Relaxed surfaces of Ba2GaN (Pnma)

Miller indices refer to the conventional cell with roughly a = 7.9 Å, b = 5.8 Å, c = 10.5 Å. A slab's termination, or an adsorbate's site, needn't be the most stable one. Unless it was free, the lattice is the bulk crystal's, which may come from another functional.

A (013) slab (24 Ba, 12 Ga and 12 N atoms), relaxed in r2SCAN:
48
Lattice="7.7547 0 0 0 20.138 0 0 0 24.4585" pbc="T T F"
Ba 3.727 4.755 8.979
Ba 0.151 14.824 8.979
Ga 5.33 1.834 9.303
Ga 1.575 7.861 9.278
Ga 6.302 11.903 9.303
Ga 2.303 17.93 9.278
Ba 1.082 1.242 9.43
Ba 2.796 11.311 9.43
Ba 5.089 8.365 9.469
Ba 6.543 18.434 9.469
Ba 7.397 5.099 9.848
Ba 4.235 15.168 9.848
N 6.294 0.711 10.389
N 2.572 8.969 10.407
N 5.338 10.78 10.389
N 1.305 19.038 10.407
N 5.06 5.79 10.78
N 6.572 15.859 10.78
Ba 0.121 9.781 11.778
Ba 3.756 19.85 11.778
Ga 1.8 3.163 12.121
Ga 2.078 13.232 12.121
Ba 2.627 6.563 12.152
Ba 1.25 16.632 12.152
Ba 5.127 3.273 12.307
Ga 5.955 6.674 12.338
Ba 6.505 13.342 12.307
Ga 5.677 16.743 12.338
Ba 7.634 0.055 12.681
Ba 3.998 10.124 12.681
N 2.694 4.046 13.679
N 1.183 14.115 13.679
N 5.183 0.867 14.051
N 1.46 9.125 14.069
N 6.45 10.936 14.051
N 2.417 19.194 14.069
Ba 0.358 4.737 14.61
Ba 3.519 14.806 14.61
Ba 2.665 1.472 14.99
Ba 6.673 8.594 15.028
Ba 1.212 11.541 14.99
Ba 4.959 18.663 15.028
Ga 6.18 1.975 15.181
Ga 2.424 8.002 15.156
Ga 5.452 12.044 15.181
Ga 1.453 18.071 15.156
Ba 4.028 5.081 15.479
Ba 7.604 15.15 15.479

A (013) slab with H added as an adsorbate (24 Ba, 12 Ga, 1 H and 12 N atoms), relaxed in r2SCAN with the first 30 atoms held:
49
Lattice="7.7547 0 0 0 20.138 0 0 0 24.4585" pbc="T T F"
Ba 3.727 4.755 7.729
Ba 0.151 14.824 7.729
Ga 1.575 7.861 8.028
Ga 2.303 17.93 8.028
Ga 5.33 1.834 8.053
Ga 6.302 11.903 8.053
Ba 1.082 1.242 8.18
Ba 5.089 8.365 8.219
Ba 2.796 11.311 8.18
Ba 6.543 18.434 8.219
Ba 7.397 5.099 8.598
Ba 4.235 15.168 8.598
N 6.294 0.711 9.139
N 5.338 10.78 9.139
N 2.572 8.969 9.157
N 1.305 19.038 9.157
N 5.06 5.79 9.53
N 6.572 15.859 9.53
Ba 0.121 9.781 10.528
Ba 3.756 19.85 10.528
Ga 1.8 3.163 10.871
Ba 2.627 6.563 10.902
Ga 2.078 13.232 10.871
Ba 1.25 16.632 10.902
Ba 5.127 3.273 11.057
Ga 5.955 6.674 11.088
Ba 6.505 13.342 11.057
Ga 5.677 16.743 11.088
Ba 7.634 0.055 11.431
Ba 3.998 10.124 11.431
N 2.696 4.039 12.433
N 1.15 14.113 12.371
N 5.172 0.853 12.803
N 1.478 9.067 12.802
N 6.454 10.925 12.786
N 2.385 19.188 12.818
Ba 0.359 4.728 13.357
Ba 3.415 14.697 13.584
Ba 2.662 1.471 13.74
Ba 6.716 8.576 13.759
Ba 1.229 11.61 13.779
Ba 4.942 18.65 13.763
Ga 6.173 1.965 13.93
Ga 2.473 8.024 13.93
Ga 5.45 12.002 13.918
Ga 1.422 18.085 13.921
Ba 4.036 5.072 14.232
Ba 7.656 15.081 14.356
H 1.769 13.716 15.355

A (013) slab with H added as an adsorbate (24 Ba, 12 Ga, 1 H and 12 N atoms), relaxed in r2SCAN with the first 30 atoms held:
49
Lattice="7.7547 0 0 0 20.138 0 0 0 24.4585" pbc="T T F"
Ba 3.727 4.755 7.729
Ba 0.151 14.824 7.729
Ga 1.575 7.861 8.028
Ga 2.303 17.93 8.028
Ga 5.33 1.834 8.053
Ga 6.302 11.903 8.053
Ba 1.082 1.242 8.18
Ba 5.089 8.365 8.219
Ba 2.796 11.311 8.18
Ba 6.543 18.434 8.219
Ba 7.397 5.099 8.598
Ba 4.235 15.168 8.598
N 6.294 0.711 9.139
N 5.338 10.78 9.139
N 2.572 8.969 9.157
N 1.305 19.038 9.157
N 5.06 5.79 9.53
N 6.572 15.859 9.53
Ba 0.121 9.781 10.528
Ba 3.756 19.85 10.528
Ga 1.8 3.163 10.871
Ba 2.627 6.563 10.902
Ga 2.078 13.232 10.871
Ba 1.25 16.632 10.902
Ba 5.127 3.273 11.057
Ga 5.955 6.674 11.088
Ba 6.505 13.342 11.057
Ga 5.677 16.743 11.088
Ba 7.634 0.055 11.431
Ba 3.998 10.124 11.431
N 2.715 4.025 12.405
N 1.178 14.113 12.431
N 5.181 0.846 12.78
N 1.497 9.116 12.82
N 6.449 10.979 12.792
N 2.405 19.197 12.809
Ba 3.507 14.803 13.36
Ba 0.319 4.743 13.462
Ba 2.674 1.504 13.716
Ba 1.182 11.536 13.73
Ba 6.699 8.483 13.818
Ba 4.935 18.655 13.775
Ga 6.161 1.941 13.929
Ga 2.507 8.038 13.894
Ga 5.439 12.029 13.941
Ga 1.419 18.103 13.905
Ba 7.602 15.164 14.226
Ba 4.153 5.133 14.304
H 6.445 6.142 15.018

A (013) slab with H added as an adsorbate (24 Ba, 12 Ga, 1 H and 12 N atoms), relaxed in r2SCAN with the first 30 atoms held:
49
Lattice="7.7547 0 0 0 20.138 0 0 0 24.4585" pbc="T T F"
Ba 3.727 4.755 7.729
Ba 0.151 14.824 7.729
Ga 1.575 7.861 8.028
Ga 2.303 17.93 8.028
Ga 5.33 1.834 8.053
Ga 6.302 11.903 8.053
Ba 1.082 1.242 8.18
Ba 5.089 8.365 8.219
Ba 2.796 11.311 8.18
Ba 6.543 18.434 8.219
Ba 7.397 5.099 8.598
Ba 4.235 15.168 8.598
N 6.294 0.711 9.139
N 5.338 10.78 9.139
N 2.572 8.969 9.157
N 1.305 19.038 9.157
N 5.06 5.79 9.53
N 6.572 15.859 9.53
Ba 0.121 9.781 10.528
Ba 3.756 19.85 10.528
Ga 1.8 3.163 10.871
Ba 2.627 6.563 10.902
Ga 2.078 13.232 10.871
Ba 1.25 16.632 10.902
Ba 5.127 3.273 11.057
Ga 5.955 6.674 11.088
Ba 6.505 13.342 11.057
Ga 5.677 16.743 11.088
Ba 7.634 0.055 11.431
Ba 3.998 10.124 11.431
N 2.703 4.002 12.439
N 1.178 14.105 12.429
N 5.221 0.786 12.73
N 1.471 9.129 12.825
N 6.45 10.93 12.803
N 2.408 19.173 12.843
Ba 0.32 4.599 13.367
Ba 3.515 14.799 13.359
H 7.738 1.872 13.667
Ba 1.21 11.537 13.741
Ba 2.733 1.443 13.774
Ba 6.686 8.575 13.771
Ba 4.969 18.648 13.784
Ga 2.416 7.977 13.894
Ga 5.457 12.038 13.935
Ga 1.47 18.02 13.907
Ga 6 2.001 13.97
Ba 4.038 5.056 14.237
Ba 7.596 15.125 14.236
